Relaxed structures from a DFT study of these cases:
- the sublimation Al2(NMe2)4(Me)2(s) → Al2(NMe2)4(Me)2(g); molecular crystal, 4 formula units per primitive cell, hypothetical packing copied from the Ga analogue, an ordered model of a disordered crystal
- the sublimation 1/2 Al2(NMe2)4(Me)2(s) → AlC5H15N2(g); molecular crystal, 4 formula units per primitive cell, hypothetical packing copied from the Ga analogue, an ordered model of a disordered crystal
- solid Al2(NMe2)4(Me)2; molecular crystal, 4 formula units per primitive cell, hypothetical packing copied from the Ga analogue, an ordered model of a disordered crystal
- gaseous Al2(NMe2)4(Me)2; 4 formula units per primitive cell, hypothetical packing copied from the Ga analogue, an ordered model of a disordered crystal
- gaseous AlC5H15N2, the monomer of Al2(NMe2)4(Me)2; 4 formula units per primitive cell, hypothetical packing copied from the Ga analogue, an ordered model of a disordered crystal

They can include metastable forms, forms that only their symmetry keeps from distorting, and reference structures, such as a clean host or a free molecule. Many lattices were held, and may come from another functional.

The crystal (AlC5H15N2), relaxed in rev-vdW-DF2 with the lattice free:
{"group": "P2_1/c", "cell": {"a": 8.518, "b": 15.118, "c": 14.842, "beta": 123.68}, "sites": [["Al", "4e", 0.033, 0.1615, 0.2328], ["Al", "4e", 0.38, 0.0809, 0.2904], ["C", "4e", 0.0132, 0.2224, 0.7863], ["C", "4e", 0.1124, 0.1314, 0.0654], ["C", "4e", 0.1568, 0.5036, 0.8578], ["C", "4e", 0.2221, 0.5814, 0.1113], ["C", "4e", 0.2251, 0.5198, 0.4045], ["C", "4e", 0.274, 0.2456, 0.6832], ["C", "4e", 0.3111, 0.1276, 0.4596], ["C", "4e", 0.327, 0.7097, 0.0668], ["C", "4e", 0.368, 0.6454, 0.3812], ["C", "4e", 0.3684, 0.5367, 0.728], ["H", "4e", 0.0058, 0.6739, 0.4937], ["H", "4e", 0.0394, 0.0022, 0.3689], ["H", "4e", 0.0446, 0.7288, 0.6633], ["H", "4e", 0.0579, 0.0639, 0.0571], ["H", "4e", 0.085, 0.6795, 0.7825], ["H", "4e", 0.0937, 0.0104, 0.8876], ["H", "4e", 0.1031, 0.5731, 0.0252], ["H", "4e", 0.1058, 0.5408, 0.783], ["H", "4e", 0.1474, 0.1858, 0.8348], ["H", "4e", 0.161, 0.201, 0.623], ["H", "4e", 0.1663, 0.6199, 0.1517], ["H", "4e", 0.2089, 0.1296, 0.4834], ["H", "4e", 0.2109, 0.7035, 0.9796], ["H", "4e", 0.2181, 0.13, 0.0443], ["H", "4e", 0.2241, 0.5628, 0.6732], ["H", "4e", 0.2601, 0.5151, 0.1485], ["H", "4e", 0.2709, 0.542, 0.9268], ["H", "4e", 0.2757, 0.7446, 0.604], ["H", "4e", 0.285, 0.0265, 0.8724], ["H", "4e", 0.3264, 0.5212, 0.4939], ["H", "4e", 0.3353, 0.2162, 0.7637], ["H", "4e", 0.346, 0.7129, 0.348], ["H", "4e", 0.3545, 0.1959, 0.4588], ["H", "4e", 0.3855, 0.2484, 0.6667], ["H", "4e", 0.4324, 0.6055, 0.3466], ["H", "4e", 0.4328, 0.5351, 0.6807], ["H", "4e", 0.4365, 0.0904, 0.5223], ["H", "4e", 0.4445, 0.7433, 0.0698], ["H", "4e", 0.4462, 0.5871, 0.7918], ["H", "4e", 0.4757, 0.6493, 0.47], ["N", "4e", 0.1929, 0.6072, 0.3576], ["N", "4e", 0.1977, 0.1648, 0.1771], ["N", "4e", 0.2255, 0.0851, 0.3522], ["N", "4e", 0.3823, 0.6245, 0.12]]}

A free molecule (2 Al, 10 C, 30 H and 4 N atoms), relaxed in rev-vdW-DF2:
46
pbc="F F F"
H 3.171 2.538 2.606
H 1.571 2.218 3.329
H 1.859 3.732 2.429
H 3.416 2.444 0.144
H 2.104 3.638 -0.032
H 1.995 2.065 -0.859
H -2.917 -2.328 -3.068
H -1.605 -3.522 -2.891
H -1.252 -1.899 -3.542
H -3.462 -2.573 -0.678
H -2.191 -2.327 0.544
H -2.15 -3.767 -0.501
H -1.3 3.006 -0.018
H -1.888 2.204 -1.506
H -0.138 2.404 -1.227
H -2.672 1.477 1.226
H -2.412 -0.281 1.133
H -3.166 0.57 -0.24
H 1.499 -2.32 1.787
H 0.86 -3.095 0.302
H -0.241 -2.256 1.425
H 2.56 -0.052 -0.865
H 2.549 -1.834 -0.91
H 3.074 -0.975 0.57
H -0.735 1.038 3.552
H 0.567 -0.147 3.727
H -0.997 -0.641 3.068
H 1.011 -0.706 -3.358
H 1.181 0.906 -2.656
H -0.291 0.479 -3.533
N 1.641 1.984 1.228
N -1.578 -1.948 -1.451
C 2.076 2.642 2.448
C 2.311 2.55 0.077
C -1.846 -2.441 -2.793
C -2.372 -2.677 -0.484
C -1.095 2.192 -0.736
C -2.396 0.648 0.549
C 0.758 -2.223 0.973
C 2.359 -0.952 -0.271
C -0.254 0.173 3.062
C 0.461 0.089 -2.825
N -1.059 0.883 -0.045
N 0.965 -0.959 0.227
Al 0.415 0.644 1.266
Al -0.388 -0.601 -1.182

A free molecule (2 Al, 10 C, 30 H and 4 N atoms), relaxed in rev-vdW-DF2:
46
pbc="F F F"
H 2.376 2.052 -3.665
H 3.259 0.857 -2.675
H 3.366 2.596 -2.285
H 0.402 3.189 -2.698
H 1.392 3.733 -1.318
H -0.098 2.801 -1.034
H -2.705 -1.534 3.697
H -3.695 -2.078 2.317
H -3.341 -0.342 2.531
H -0.252 -2.951 1.344
H -1.887 -3.597 1.619
H -0.897 -3.053 2.999
H 2.17 1.912 1.542
H 0.783 1.734 2.658
H 0.544 2.438 1.037
H 2.642 -0.412 1.916
H 1.46 -1.673 1.494
H 1.182 -0.65 2.927
H -1.841 -2.312 -1.287
H -0.157 -2.562 -0.76
H -0.492 -2.134 -2.454
H -1.507 1.311 -1.823
H -2.57 -0.108 -2.016
H -1.139 0.094 -3.072
H 3.501 -1.069 -0.947
H 2.519 -1.608 -2.316
H 2.256 -2.301 -0.711
H -2.251 1.913 2.004
H -3.234 1.373 0.634
H -1.824 2.401 0.362
N 1.531 1.651 -1.749
N -1.71 -1.483 1.811
C 2.679 1.791 -2.628
C 0.778 2.885 -1.695
C -2.911 -1.35 2.62
C -1.163 -2.817 1.945
C 1.093 1.673 1.598
C 1.565 -0.655 1.891
C -0.802 -1.956 -1.409
C -1.52 0.237 -2.045
C 2.477 -1.36 -1.241
C -2.195 1.554 0.962
N 0.828 0.321 1.055
N -0.697 -0.517 -1.072
Al 1.187 0.09 -0.887
Al -1.102 -0.083 0.823

A free molecule (1 Al, 5 C, 15 H and 2 N atoms), relaxed in rev-vdW-DF2:
23
pbc="F F F"
H -2.952 -1.204 1.446
H -1.449 -1.277 2.403
H -1.948 -2.678 1.415
H -2.746 -1.034 -1.096
H -1.808 -2.548 -1.008
H -1.1 -1.113 -1.79
H 2.21 2.698 -0.84
H 2.785 1.255 -1.718
H 2.802 1.279 0.066
H -0.943 1.133 -1.852
H 0.513 1.095 -2.889
H 0.084 2.58 -2.001
H 0.945 -0.851 2.916
H 1.203 0.902 2.791
H 2.371 -0.216 2.08
N -1.15 -1.035 0.322
N 0.881 1.036 -0.787
Al 0.312 -0.018 0.549
C -1.904 -1.57 1.445
C -1.724 -1.443 -0.947
C 2.226 1.588 -0.819
C 0.099 1.473 -1.93
C 1.294 -0.051 2.245

A free molecule (1 Al, 5 C, 15 H and 2 N atoms), relaxed in rev-vdW-DF2:
23
pbc="F F F"
H 0.358 3.05 -0.625
H 0.366 2.152 0.92
H -1.08 3.067 0.428
H -1.201 2.201 -2.461
H -2.551 2.196 -1.296
H -2.109 0.697 -2.159
H 1.416 -1.974 2.513
H 2.17 -2.647 1.044
H 0.404 -2.757 1.271
H 2.165 0.942 0.305
H 3.186 -0.495 0.555
H 2.434 0.311 1.956
H -1.039 -2.743 -1.2
H -2.387 -1.599 -1.378
H -2.073 -2.364 0.185
N -0.778 1.242 -0.607
N 1.101 -0.832 0.741
Al -0.389 -0.459 -0.186
C -0.256 2.424 0.056
C -1.698 1.596 -1.676
C 1.278 -2.106 1.42
C 2.265 0.022 0.897
C -1.583 -1.925 -0.701
